Relaxed structures from a DFT study of Mo((CH3)3CN)2(N(CH3)2) adsorbed on Mo(321)

They can include metastable forms and reference structures, such as a clean host or a free molecule. Learned potentials proposed many of the starting structures, and made any amorphous part.

A slab (C10H24Mo100N3), relaxed in rev-vdW-DF2 with the first 45 atoms held:
137
Lattice="13.6343 0 0 -5.9991 12.2436 0 0 0 27.5" pbc="T T F"
Mo 0 0 6
Mo 2.363 1.36 6
Mo 4.727 2.721 6
Mo 7.09 4.081 6
Mo 9.453 5.442 6
Mo -1.818 6.802 6
Mo 0.545 8.162 6
Mo 2.909 9.523 6
Mo 5.272 10.883 6
Mo 9.271 0.291 6.841
Mo 11.635 1.652 6.841
Mo 0.364 3.012 6.841
Mo 2.727 4.373 6.841
Mo 5.09 5.733 6.841
Mo 7.453 7.093 6.841
Mo -3.818 8.454 6.841
Mo -1.454 9.814 6.841
Mo 0.909 11.175 6.841
Mo 4.908 0.583 7.683
Mo 7.272 1.943 7.683
Mo 9.635 3.304 7.683
Mo -1.636 4.664 7.683
Mo 0.727 6.025 7.683
Mo 3.09 7.385 7.683
Mo 5.454 8.745 7.683
Mo 7.817 10.106 7.683
Mo -3.454 11.466 7.683
Mo 0.545 0.875 8.525
Mo 2.909 2.235 8.525
Mo 5.272 3.595 8.525
Mo 7.635 4.956 8.525
Mo 9.998 6.316 8.525
Mo -1.272 7.677 8.525
Mo 1.091 9.037 8.525
Mo 3.454 10.397 8.525
Mo 5.817 11.758 8.525
Mo 9.817 1.166 9.366
Mo 12.18 2.526 9.366
Mo 0.909 3.887 9.366
Mo 3.272 5.247 9.366
Mo 5.636 6.608 9.366
Mo 7.999 7.968 9.366
Mo -3.272 9.328 9.366
Mo -0.909 10.689 9.366
Mo 1.454 12.049 9.366
Mo 3.097 0.107 10.206
Mo 5.459 1.47 10.204
Mo 7.822 2.838 10.211
Mo 10.184 4.203 10.212
Mo -1.079 5.549 10.176
Mo 1.281 6.914 10.234
Mo 3.627 8.271 10.237
Mo 6.015 9.626 10.214
Mo -5.262 10.99 10.214
Mo 12.397 0.402 11.05
Mo 1.12 1.777 11.06
Mo 3.481 3.142 11.063
Mo 5.845 4.507 11.059
Mo 8.212 5.866 11.069
Mo -3.042 7.221 11.07
Mo -0.693 8.591 11.107
Mo 1.655 9.942 11.099
Mo 4.031 11.296 11.055
Mo -0.91 3.413 11.844
Mo 8.02 0.715 11.906
Mo 10.384 2.059 11.889
Mo 1.458 4.787 11.931
Mo 3.824 6.149 11.926
Mo 6.205 7.508 11.912
Mo 8.599 8.855 11.918
Mo -2.695 10.232 11.916
Mo -0.337 11.617 11.904
Mo 10.745 5.04 12.726
Mo -0.554 6.4 12.723
Mo 3.648 0.979 12.756
Mo 5.994 2.375 12.757
Mo 8.366 3.689 12.762
Mo 4.216 9.145 12.76
Mo 6.559 10.502 12.771
Mo -4.719 11.868 12.755
Mo 1.856 7.813 12.965
Mo 4.551 12.152 13.449
Mo 12.893 1.251 13.466
Mo 1.588 2.602 13.463
Mo 3.97 3.955 13.481
Mo 6.328 5.325 13.486
Mo 8.696 6.67 13.469
Mo 2.238 10.849 13.484
Mo -0.257 9.497 13.61
Mo -2.554 8 13.706
Mo 6.15 0.256 14.21
Mo 8.497 1.567 14.225
Mo 10.941 2.876 14.205
Mo 6.745 8.321 14.236
Mo -4.563 9.694 14.232
Mo -2.204 11.088 14.235
Mo -0.398 4.155 14.341
Mo 4.415 6.941 14.257
Mo 1.993 5.527 14.366
N 1.152 8.551 14.951
Mo -0.232 7.104 15.059
H 3.344 10.254 15.306
H 10.812 5.248 15.674
N -2.269 7.294 15.824
N 0.47 5.245 15.878
H 1.8 11.118 15.865
H 3.827 8.099 16.044
C 2.53 10.309 16.081
C 1.833 8.966 16.227
C 10.618 6.124 16.311
H 9.525 6.322 16.293
H -1.978 9.28 16.538
H -0.265 2.713 16.599
H 2.202 3.245 16.646
H 2.535 6.909 16.568
C 2.897 7.945 16.651
C -2.508 8.36 16.815
H -3.594 8.587 16.869
H 0.076 9.933 17.042
H 3.059 10.611 16.999
C 0.608 4.619 17.236
H 2.795 4.809 17.25
H -1.442 3.849 17.331
C 0.771 9.129 17.325
C -0.409 3.476 17.388
C 2.021 4.037 17.389
H -2.733 5.885 17.356
H 0.194 8.205 17.477
H 3.219 8.113 17.692
H -2.184 8.043 17.828
H -0.622 6.133 18.213
C 0.36 5.652 18.34
H 1.137 6.428 18.342
H 1.243 9.393 18.285
H -0.28 2.969 18.358
H 2.149 3.607 18.395
H 0.373 5.162 19.326

A slab (C10H24Mo100N3), relaxed in rev-vdW-DF2 with the first 45 atoms held:
137
Lattice="13.6343 0 0 -5.9991 12.2436 0 0 0 27.5" pbc="T T F"
Mo 0 0 6
Mo 2.363 1.36 6
Mo 4.727 2.721 6
Mo 7.09 4.081 6
Mo 9.453 5.442 6
Mo -1.818 6.802 6
Mo 0.545 8.162 6
Mo 2.909 9.523 6
Mo 5.272 10.883 6
Mo 9.271 0.291 6.841
Mo 11.635 1.652 6.841
Mo 0.364 3.012 6.841
Mo 2.727 4.373 6.841
Mo 5.09 5.733 6.841
Mo 7.453 7.093 6.841
Mo -3.818 8.454 6.841
Mo -1.454 9.814 6.841
Mo 0.909 11.175 6.841
Mo 4.908 0.583 7.683
Mo 7.272 1.943 7.683
Mo 9.635 3.304 7.683
Mo -1.636 4.664 7.683
Mo 0.727 6.025 7.683
Mo 3.09 7.385 7.683
Mo 5.454 8.745 7.683
Mo 7.817 10.106 7.683
Mo -3.454 11.466 7.683
Mo 0.545 0.875 8.525
Mo 2.909 2.235 8.525
Mo 5.272 3.595 8.525
Mo 7.635 4.956 8.525
Mo 9.998 6.316 8.525
Mo -1.272 7.677 8.525
Mo 1.091 9.037 8.525
Mo 3.454 10.397 8.525
Mo 5.817 11.758 8.525
Mo 9.817 1.166 9.366
Mo 12.18 2.526 9.366
Mo 0.909 3.887 9.366
Mo 3.272 5.247 9.366
Mo 5.636 6.608 9.366
Mo 7.999 7.968 9.366
Mo -3.272 9.328 9.366
Mo -0.909 10.689 9.366
Mo 1.454 12.049 9.366
Mo 3.099 0.11 10.215
Mo 5.462 1.476 10.218
Mo 7.818 2.84 10.213
Mo 10.19 4.186 10.19
Mo -1.089 5.559 10.232
Mo 1.276 6.914 10.217
Mo 3.65 8.269 10.214
Mo 6.018 9.634 10.216
Mo -5.264 10.996 10.212
Mo 12.394 0.421 11.068
Mo 1.121 1.785 11.072
Mo 3.483 3.143 11.066
Mo 5.848 4.503 11.075
Mo 8.22 5.858 11.061
Mo -3.081 7.226 11.062
Mo -0.721 8.582 11.093
Mo 1.666 9.936 11.059
Mo 4.032 11.292 11.061
Mo 8.024 0.695 11.895
Mo 10.361 2.062 11.85
Mo -0.916 3.424 11.925
Mo 1.475 4.787 11.911
Mo 3.839 6.152 11.91
Mo 6.23 7.502 11.916
Mo 8.602 8.858 11.934
Mo -2.704 10.252 11.905
Mo -0.339 11.595 11.914
Mo 8.389 3.684 12.733
Mo 3.635 1.001 12.777
Mo 6.008 2.335 12.771
Mo 10.706 5.083 12.765
Mo -0.539 6.426 12.796
Mo 1.825 7.779 12.769
Mo 4.199 9.148 12.762
Mo 6.559 10.51 12.763
Mo -4.71 11.865 12.773
Mo 12.869 1.252 13.463
Mo 1.613 2.613 13.482
Mo 3.958 3.961 13.488
Mo 6.318 5.312 13.472
Mo -0.143 9.437 13.472
Mo 2.175 10.764 13.479
Mo 4.522 12.15 13.471
Mo 8.713 6.64 13.65
Mo -2.512 8.091 13.689
Mo 6.187 0.182 14.224
Mo 8.587 1.525 14.223
Mo 1.993 5.609 14.242
Mo 4.356 6.964 14.228
Mo 6.692 8.347 14.225
Mo -4.588 9.731 14.221
Mo -2.178 11.102 14.227
Mo 10.858 2.843 14.325
Mo -0.369 4.308 14.29
Mo -2.675 5.893 15.293
N -2.085 7.678 15.641
H 8.393 3.973 15.706
N -1.881 4.013 15.795
N 8.851 6.048 15.817
H 0.394 8.855 15.799
H 6.996 5.03 16.085
H -1.407 10.418 16.211
C 8.086 4.872 16.261
H -0.657 1.604 16.461
H 0.404 7.243 16.543
H 9.045 8.053 16.515
H 11.206 1.482 16.698
C 8.49 7.133 16.746
H 7.398 7.345 16.673
C 0.05 8.277 16.682
C -1.475 8.319 16.826
H -3.022 9.883 16.876
H 0.563 3.702 16.964
C -1.929 9.779 16.968
C 12.137 1.924 17.099
C -1.592 3.458 17.163
H 8.223 4.697 17.346
H 0.539 8.719 17.564
C -0.244 3.998 17.658
H -0.238 5.095 17.727
H 9.977 3.316 17.821
H 8.69 6.843 17.797
H -1.621 10.189 17.943
H -1.61 6.508 18.031
H 12.294 1.51 18.108
C 10.905 3.822 18.125
H 10.712 4.905 18.14
C -1.877 7.569 18.107
H -2.955 7.65 18.298
H -0.006 3.584 18.651
H -1.342 7.984 18.975
H 11.15 3.504 19.15

A slab (C10H24Mo100N3), relaxed in rev-vdW-DF2 with the first 45 atoms held:
137
Lattice="13.6343 0 0 -5.9991 12.2436 0 0 0 27.5" pbc="T T F"
Mo 0 0 6
Mo 2.363 1.36 6
Mo 4.727 2.721 6
Mo 7.09 4.081 6
Mo 9.453 5.442 6
Mo -1.818 6.802 6
Mo 0.545 8.162 6
Mo 2.909 9.523 6
Mo 5.272 10.883 6
Mo 9.271 0.291 6.841
Mo 11.635 1.652 6.841
Mo 0.364 3.012 6.841
Mo 2.727 4.373 6.841
Mo 5.09 5.733 6.841
Mo 7.453 7.093 6.841
Mo -3.818 8.454 6.841
Mo -1.454 9.814 6.841
Mo 0.909 11.175 6.841
Mo 4.908 0.583 7.683
Mo 7.272 1.943 7.683
Mo 9.635 3.304 7.683
Mo -1.636 4.664 7.683
Mo 0.727 6.025 7.683
Mo 3.09 7.385 7.683
Mo 5.454 8.745 7.683
Mo 7.817 10.106 7.683
Mo -3.454 11.466 7.683
Mo 0.545 0.875 8.525
Mo 2.909 2.235 8.525
Mo 5.272 3.595 8.525
Mo 7.635 4.956 8.525
Mo 9.998 6.316 8.525
Mo -1.272 7.677 8.525
Mo 1.091 9.037 8.525
Mo 3.454 10.397 8.525
Mo 5.817 11.758 8.525
Mo 9.817 1.166 9.366
Mo 12.18 2.526 9.366
Mo 0.909 3.887 9.366
Mo 3.272 5.247 9.366
Mo 5.636 6.608 9.366
Mo 7.999 7.968 9.366
Mo -3.272 9.328 9.366
Mo -0.909 10.689 9.366
Mo 1.454 12.049 9.366
Mo 3.084 0.108 10.236
Mo 5.468 1.463 10.215
Mo 7.827 2.828 10.214
Mo 10.186 4.189 10.206
Mo -1.086 5.553 10.206
Mo 1.276 6.92 10.213
Mo 3.638 8.282 10.211
Mo 6.01 9.63 10.176
Mo -5.264 10.995 10.231
Mo 12.396 0.428 11.104
Mo 1.11 1.78 11.096
Mo 3.486 3.133 11.055
Mo 5.851 4.482 11.052
Mo 8.21 5.857 11.059
Mo -3.062 7.224 11.063
Mo -0.699 8.589 11.062
Mo 1.668 9.947 11.071
Mo 4.047 11.302 11.065
Mo 6.176 7.491 11.84
Mo 8.054 0.693 11.917
Mo 10.395 2.071 11.915
Mo -0.887 3.455 11.903
Mo 1.476 4.795 11.906
Mo 3.837 6.14 11.889
Mo 8.548 8.865 11.923
Mo -2.722 10.233 11.927
Mo -0.342 11.586 11.916
Mo 4.201 9.12 12.726
Mo 6.535 10.477 12.72
Mo 3.67 0.985 12.763
Mo 6.017 2.338 12.77
Mo 8.372 3.704 12.755
Mo 10.74 5.061 12.758
Mo -0.552 6.454 12.764
Mo 1.824 7.771 12.762
Mo -4.692 11.894 12.953
Mo 1.684 2.678 13.467
Mo 3.998 3.981 13.459
Mo 6.34 5.336 13.462
Mo 8.686 6.685 13.455
Mo -2.572 8.045 13.487
Mo -0.221 9.405 13.487
Mo 2.158 10.753 13.47
Mo 12.835 1.327 13.612
Mo 4.546 12.092 13.696
Mo 6.207 0.159 14.232
Mo 8.532 1.538 14.231
Mo 10.886 2.923 14.237
Mo -0.39 4.324 14.21
Mo 1.967 5.646 14.22
Mo 4.405 6.962 14.223
Mo 6.677 8.238 14.337
Mo -2.141 11.034 14.278
Mo -4.554 9.599 14.356
N 0.618 0.378 14.95
Mo 6.86 11.172 15.057
H 2.479 2.469 15.487
H 3.408 0.389 15.744
H 4.193 9.357 15.688
N 4.805 11.392 15.805
N 7.581 9.29 15.872
H 2.888 10.507 16.117
C 1.321 0.748 16.227
H 0.813 2.868 16.153
H -3.546 11.107 16.203
C 1.701 2.223 16.261
C 3.967 10.271 16.259
C -3.378 12.191 16.408
H 11.189 1.116 16.526
H 8.73 6.832 16.486
H 6.95 6.72 16.619
C 10.622 0.216 16.805
H 9.549 0.494 16.871
C 7.86 7.132 17.093
H 2.197 2.487 17.21
C 7.777 8.662 17.223
H -3.694 8.947 17.171
H 4.122 10.073 17.336
H 3.013 0.022 17.434
C 0.379 0.505 17.419
H -0.475 1.193 17.368
H 7.635 11.712 17.441
H 5.673 8.558 17.75
C 9.091 9.151 17.847
H 4.943 12.119 17.811
H 7.958 6.668 18.089
C 6.598 9.007 18.138
H -4.571 10.226 18.066
H 6.45 10.095 18.212
H 0.907 0.681 18.37
H 9.28 8.617 18.791
H 6.773 8.615 19.152

A slab (C10H24Mo100N3), relaxed in rev-vdW-DF2 with the first 45 atoms held:
137
Lattice="13.6343 0 0 -5.9991 12.2436 0 0 0 27.5" pbc="T T F"
Mo 0 0 6
Mo 2.363 1.36 6
Mo 4.727 2.721 6
Mo 7.09 4.081 6
Mo 9.453 5.442 6
Mo -1.818 6.802 6
Mo 0.545 8.162 6
Mo 2.909 9.523 6
Mo 5.272 10.883 6
Mo 9.271 0.291 6.841
Mo 11.635 1.652 6.841
Mo 0.364 3.012 6.841
Mo 2.727 4.373 6.841
Mo 5.09 5.733 6.841
Mo 7.453 7.093 6.841
Mo -3.818 8.454 6.841
Mo -1.454 9.814 6.841
Mo 0.909 11.175 6.841
Mo 4.908 0.583 7.683
Mo 7.272 1.943 7.683
Mo 9.635 3.304 7.683
Mo -1.636 4.664 7.683
Mo 0.727 6.025 7.683
Mo 3.09 7.385 7.683
Mo 5.454 8.745 7.683
Mo 7.817 10.106 7.683
Mo -3.454 11.466 7.683
Mo 0.545 0.875 8.525
Mo 2.909 2.235 8.525
Mo 5.272 3.595 8.525
Mo 7.635 4.956 8.525
Mo 9.998 6.316 8.525
Mo -1.272 7.677 8.525
Mo 1.091 9.037 8.525
Mo 3.454 10.397 8.525
Mo 5.817 11.758 8.525
Mo 9.817 1.166 9.366
Mo 12.18 2.526 9.366
Mo 0.909 3.887 9.366
Mo 3.272 5.247 9.366
Mo 5.636 6.608 9.366
Mo 7.999 7.968 9.366
Mo -3.272 9.328 9.366
Mo -0.909 10.689 9.366
Mo 1.454 12.049 9.366
Mo 3.082 0.109 10.226
Mo 5.471 1.464 10.21
Mo 7.827 2.83 10.213
Mo 10.188 4.194 10.211
Mo -1.086 5.554 10.217
Mo 1.278 6.919 10.216
Mo 3.636 8.282 10.212
Mo 6.011 9.631 10.187
Mo -5.267 11.002 10.221
Mo 12.393 0.413 11.092
Mo 1.117 1.785 11.081
Mo 3.481 3.142 11.063
Mo 5.852 4.48 11.052
Mo 8.21 5.857 11.061
Mo -3.064 7.226 11.072
Mo -0.701 8.593 11.073
Mo 1.668 9.945 11.071
Mo 4.051 11.3 11.068
Mo 6.176 7.481 11.834
Mo 8.059 0.688 11.923
Mo 10.39 2.073 11.908
Mo -0.881 3.456 11.9
Mo 1.472 4.8 11.909
Mo 3.835 6.144 11.891
Mo 8.541 8.863 11.925
Mo -2.737 10.225 11.93
Mo -0.337 11.584 11.912
Mo 3.694 1.017 12.715
Mo 4.2 9.118 12.723
Mo 6.561 10.463 12.744
Mo 6.025 2.343 12.771
Mo 8.374 3.703 12.759
Mo 10.734 5.053 12.771
Mo -0.558 6.454 12.767
Mo 1.805 7.773 12.773
Mo -4.7 11.965 12.951
Mo 12.845 1.313 13.527
Mo 1.648 2.642 13.516
Mo 3.996 3.995 13.452
Mo 6.337 5.347 13.466
Mo 8.68 6.682 13.473
Mo -2.571 8.05 13.499
Mo -0.21 9.421 13.491
Mo 2.168 10.756 13.469
Mo 4.576 12.093 13.698
Mo 6.185 0.148 14.214
Mo 8.564 1.528 14.228
Mo 10.896 2.903 14.241
Mo -0.381 4.296 14.212
Mo 1.969 5.636 14.229
Mo 4.401 6.958 14.209
Mo -2.256 11.083 14.226
Mo 6.678 8.298 14.357
Mo -4.581 9.563 14.42
Mo 7.071 11.178 15.053
N -4.354 11.611 15.072
H 2.937 1.84 15.288
H 1.111 2.074 15.611
H 4.381 9.385 15.681
N 4.999 11.419 15.767
N 7.61 9.166 15.948
C 2.088 1.678 15.993
H 3.123 10.524 16.246
C 1.931 0.19 16.322
C 4.208 10.29 16.286
H -1.888 12.21 16.341
H 8.519 6.566 16.397
H 11.435 1.143 16.471
H 6.757 6.653 16.674
C 10.883 0.244 16.784
H 9.82 0.524 16.924
H -0.134 0.568 16.887
H 2.315 2.269 16.894
H -3.621 8.553 16.998
C -2.766 11.95 16.977
C 7.74 6.944 17.081
H -2.766 10.866 17.149
C 0.769 0.092 17.318
C 7.849 8.469 17.255
H 4.472 10.079 17.337
H -5.45 11.303 17.609
C 9.262 8.763 17.78
H 5.272 12.142 17.764
H 3.404 0.216 17.94
H 5.805 8.542 17.993
H 7.869 6.443 18.055
H -4.262 9.803 18.108
H 0.998 0.662 18.235
C 6.8 8.905 18.285
H 6.753 10 18.38
H 9.485 8.117 18.644
H 7.039 8.485 19.274
